Relaxed crystal structures

NbSeI3 (C2/c), relaxed in r2SCAN+rVV10:
{"group": "C2/c", "cell": {"a": 7.122, "b": 14.006, "c": 13.749, "beta": 99.65}, "sites": [["Nb", "8f", 0.0678, 0.0611, 0.1568], ["Se", "8f", 0.1541, 0.1919, 0.2952], ["I", "8f", 0.1262, 0.3525, 0.9088], ["I", "8f", 0.1564, 0.1014, 0.5338], ["I", "8f", 0.2551, 0.0555, 0.8085]]}

NbSeBr3 (C2/c), relaxed in r2SCAN+rVV10:
{"group": "C2/c", "cell": {"a": 6.638, "b": 13.637, "c": 12.755, "beta": 97.66}, "sites": [["Nb", "8f", 0.0719, 0.0654, 0.1508], ["Se", "8f", 0.1626, 0.2024, 0.2963], ["Br", "8f", 0.1272, 0.3596, 0.9217], ["Br", "8f", 0.1513, 0.0963, 0.5357], ["Br", "8f", 0.2493, 0.0424, 0.8033]]}

NbSCl3 (C2/c), relaxed in r2SCAN+rVV10:
{"group": "C2/c", "cell": {"a": 6.315, "b": 12.927, "c": 12.083, "beta": 97.31}, "sites": [["Nb", "8f", 0.0756, 0.0655, 0.1479], ["S", "8f", 0.149, 0.2042, 0.2931], ["Cl", "8f", 0.1279, 0.3605, 0.9213], ["Cl", "8f", 0.1501, 0.0957, 0.5345], ["Cl", "8f", 0.2442, 0.0402, 0.8015]]}

NbSCl3 (C2/c), relaxed in PBE+D3:
{"group": "C2/c", "cell": {"a": 6.301, "b": 12.915, "c": 12.094, "beta": 97.68}, "sites": [["Nb", "8f", 0.0761, 0.0653, 0.1477], ["S", "8f", 0.1509, 0.2038, 0.2933], ["Cl", "8f", 0.1279, 0.3596, 0.9207], ["Cl", "8f", 0.1522, 0.0957, 0.5345], ["Cl", "8f", 0.2442, 0.0406, 0.8019]]}

HfNbSCl7 (C2), relaxed in r2SCAN+rVV10:
{"group": "C2", "cell": {"a": 10.755, "b": 13.135, "c": 11.709, "beta": 137.54}, "sites": [["Nb", "4c", 0.0298, 0.075, 0.9034], ["Hf", "4c", 0.8107, 0.9427, 0.4898], ["S", "4c", 0.1353, 0.2124, 0.1104], ["Cl", "4c", 0.2194, 0.9735, 0.1584], ["Cl", "4c", 0.0839, 0.923, 0.8117], ["Cl", "4c", 0.7479, 0.0893, 0.5731], ["Cl", "4c", 0.2085, 0.1679, 0.8964], ["Cl", "2b", 0, 0.0683, 0.5], ["Cl", "2b", 0, 0.8166, 0.5], ["Cl", "4c", 0.6596, 0.8187, 0.4933], ["Cl", "4c", 0.575, 0.9655, 0.1977]]}

Nb3Cl7 (Cm), relaxed in r2SCAN+rVV10:
{"group": "Cm", "cell": {"a": 19.311, "b": 6.947, "c": 8.615, "beta": 124.2}, "sites": [["Nb", "4b", 0.0533, 0.2048, 0.213], ["Nb", "4b", 0.9497, 0.2053, 0.799], ["Nb", "2a", 0.1124, 0, 0.0058], ["Nb", "2a", 0.8974, 0, 0.0057], ["Cl", "2a", 0.0004, 0.5, 0.0062], ["Cl", "2a", 0.1104, 0.5, 0.4475], ["Cl", "2a", 0.8899, 0.5, 0.5647], ["Cl", "2a", 0.1223, 0, 0.49], ["Cl", "2a", 0.8792, 0, 0.5221], ["Cl", "4b", 0.1869, 0.2466, 0.2485], ["Cl", "4b", 0.0656, 0.2478, 0.764], ["Cl", "4b", 0.9337, 0.2429, 0.243], ["Cl", "4b", 0.8147, 0.242, 0.7676], ["Cl", "2a", 0.2389, 0, 0.0052]]}

Ta2NbCl7 (I4/mmm), relaxed in r2SCAN+rVV10:
{"group": "I4/mmm", "cell": {"a": 9.418, "c": 10.825}, "sites": [["Ta", "8i", 0.2185, 0, 0], ["Nb", "4e", 0, 0, 0.1803], ["Cl", "4c", 0, 0.5, 0], ["Cl", "8h", 0.2575, 0.2575, 0], ["Cl", "16n", 0, 0.2537, 0.2254]]}

Ta2NbBr6Cl (I4/mmm), relaxed in r2SCAN+rVV10:
{"group": "I4/mmm", "cell": {"a": 9.727, "c": 11.708}, "sites": [["Ta", "8i", 0.2178, 0, 0], ["Nb", "4e", 0, 0, 0.1609], ["Br", "8h", 0.2635, 0.2635, 0], ["Br", "16n", 0, 0.2561, 0.2198], ["Cl", "4c", 0, 0.5, 0]]}

Ta2NbCl7 (C2/m), relaxed in r2SCAN+rVV10:
{"group": "I2/m", "cell": {"a": 7.733, "b": 14.797, "c": 7.738, "beta": 89.89}, "sites": [["Ta", "4i", 0.2411, 0, 0.0823], ["Ta", "4g", 0, 0.1438, 0], ["Nb", "4i", 0.0839, 0, 0.7554], ["Cl", "4g", 0, 0.3087, 0], ["Cl", "4i", 0.4079, 0, 0.8055], ["Cl", "4i", 0.1998, 0, 0.4035], ["Cl", "8j", 0.2977, 0.161, 0.1019], ["Cl", "8j", 0.1014, 0.1627, 0.7032]]}

Ta2NbBr2Cl5 (C2/m), relaxed in r2SCAN+rVV10:
{"group": "I2/m", "cell": {"a": 7.744, "b": 15.322, "c": 7.941, "beta": 90.65}, "sites": [["Ta", "4i", 0.2409, 0, 0.0823], ["Ta", "4g", 0, 0.1396, 0], ["Nb", "4i", 0.0824, 0, 0.7609], ["Cl", "4g", 0, 0.2997, 0], ["Cl", "4i", 0.4065, 0, 0.812], ["Cl", "4i", 0.2014, 0, 0.3952], ["Cl", "8j", 0.2981, 0.1557, 0.1036], ["Br", "8j", 0.1073, 0.1637, 0.6963]]}

TaNbS2Cl6 (Cc), relaxed in r2SCAN+rVV10:
{"group": "Cc", "cell": {"a": 6.313, "b": 12.952, "c": 12.064, "beta": 97.06}, "sites": [["Nb", "4a", 0.0756, 0.0657, 0.1479], ["Ta", "4a", 0.9255, 0.0654, 0.3527], ["S", "4a", 0.1478, 0.2044, 0.2938], ["S", "4a", 0.8488, 0.2035, 0.2075], ["Cl", "4a", 0.1303, 0.3623, 0.9234], ["Cl", "4a", 0.8745, 0.3607, 0.5792], ["Cl", "4a", 0.1482, 0.0958, 0.5339], ["Cl", "4a", 0.8509, 0.0949, 0.9648], ["Cl", "4a", 0.2415, 0.04, 0.8029], ["Cl", "4a", 0.7543, 0.0394, 0.7009]]}

HfNbSCl7 (P-1), relaxed in r2SCAN+rVV10:
{"group": "P-1", "cell": {"a": 6.24, "b": 7.217, "c": 12.241, "alpha": 89.78, "beta": 109.36, "gamma": 90.08}, "sites": [["Nb", "2i", 0.0158, 0.1519, 0.1093], ["Hf", "2i", -0.007, 0.838, 0.3718], ["S", "2i", 0.2274, 0.1145, 0.9933], ["Cl", "2i", 0.7496, 0.3604, 0.009], ["Cl", "2i", 0.2497, 0.3501, 0.2404], ["Cl", "2i", 0.7768, 0.1082, 0.247], ["Cl", "2i", 0.2346, 0.8886, 0.2476], ["Cl", "2i", 0.2568, 0.6337, 0.4895], ["Cl", "2i", 0.7425, 0.6263, 0.2543], ["Cl", "2i", 0.2327, 0.1112, 0.4993]]}

NbSCl3 (P-1), relaxed in r2SCAN+rVV10:
{"group": "P-1", "cell": {"a": 6.207, "b": 7.089, "c": 6.103, "alpha": 89.33, "beta": 109.63, "gamma": 89.44}, "sites": [["Nb", "2i", 0.0282, 0.1489, 0.2262], ["S", "2i", 0.2303, 0.1151, 0.9868], ["Cl", "2i", 0.7457, 0.3595, 0.0263], ["Cl", "2i", 0.2508, 0.3603, 0.4824], ["Cl", "2i", 0.7737, 0.1115, 0.5011]]}

TaNbS2Cl6 (P-1), relaxed in r2SCAN+rVV10:
{"group": "P-1", "cell": {"a": 6.213, "b": 7.093, "c": 12.192, "alpha": 89.44, "beta": 109.67, "gamma": 89.52}, "sites": [["Nb", "2i", 0.0261, 0.1503, 0.1125], ["Ta", "2i", 0.021, 0.1439, 0.6124], ["S", "2i", 0.2301, 0.115, 0.9937], ["S", "2i", 0.2304, 0.1149, 0.4936], ["Cl", "2i", 0.7455, 0.3605, 0.0124], ["Cl", "2i", 0.7488, 0.3612, 0.5146], ["Cl", "2i", 0.2509, 0.3601, 0.2412], ["Cl", "2i", 0.2485, 0.3556, 0.7399], ["Cl", "2i", 0.7736, 0.1113, 0.25], ["Cl", "2i", 0.7746, 0.1108, 0.7495]]}

ThNbSCl7 (P-1), relaxed in r2SCAN+rVV10:
{"group": "P-1", "cell": {"a": 6.933, "b": 7.086, "c": 12.679, "alpha": 82.48, "beta": 115.72, "gamma": 105.14}, "sites": [["Nb", "2i", 0.0031, 0.1278, 0.1044], ["Th", "2i", 0.9265, 0.7571, 0.3794], ["S", "2i", 0.2261, 0.1722, 1.0127], ["Cl", "2i", 0.7536, 0.3036, -0.0142], ["Cl", "2i", 0.2126, 0.3558, 0.2469], ["Cl", "2i", 0.7326, 0.0141, 0.2109], ["Cl", "2i", 0.1897, 0.8794, 0.255], ["Cl", "2i", 0.2494, 0.5496, 0.4967], ["Cl", "2i", 0.7069, 0.5059, 0.2163], ["Cl", "2i", 0.2614, 0.066, 0.5145]]}
